Relaxed crystal structures

TiVS3 (P21/m), relaxed in r2SCAN:
{"group": "P2_1/m", "cell": {"a": 6.054, "b": 3.433, "c": 8.708, "beta": 103.97}, "sites": [["Ti", "2e", 0.2243, 0.25, 0.4926], ["V", "2e", 0.3828, 0.25, 0.8603], ["S", "2e", 0.5317, 0.25, 0.3367], ["S", "2e", 0.752, 0.25, 1.0023], ["S", "2e", 0.9875, 0.25, 0.6771]]}

TiVS3 (R-3), relaxed in r2SCAN:
{"group": "R-3", "cell": {"a": 5.94, "c": 17.536}, "sites": [["V", "3a", 0, 0, 0], ["V", "3b", 0, 0, 0.5], ["Ti", "6c", 0, 0, 0.3297], ["S", "18f", 0.3335, -0.0054, 0.2518]]}

PuVSi3 (P63/mmc), relaxed in r2SCAN:
{"group": "P6_3/mmc", "cell": {"a": 5.954, "c": 5.393}, "sites": [["Pu", "2c", "1/3", "2/3", 0.25], ["V", "2a", 0, 0, 0], ["Si", "6h", 0.8019, 0.6038, 0.25]]}

MnVS3 (P-1), relaxed in r2SCAN:
{"group": "P-1", "cell": {"a": 6.061, "b": 3.569, "c": 8.436, "alpha": 88.3, "beta": 101.86, "gamma": 86.17}, "sites": [["Mn", "2i", 0.2168, 0.1994, 0.4773], ["V", "2i", 0.3926, 0.2722, 0.8547], ["S", "2i", 0.5236, 0.2193, 0.3349], ["S", "2i", 0.7488, 0.2245, 0.0063], ["S", "2i", 0.9974, 0.2856, 0.6725]]}

MnVS3 (R-3), relaxed in r2SCAN:
{"group": "R-3", "cell": {"a": 6.092, "c": 16.515}, "sites": [["Mn", "6c", 0, 0, 0.3475], ["V", "6c", 0, 0, 0.1518], ["S", "18f", 0.313, 0.0048, 0.2487]]}
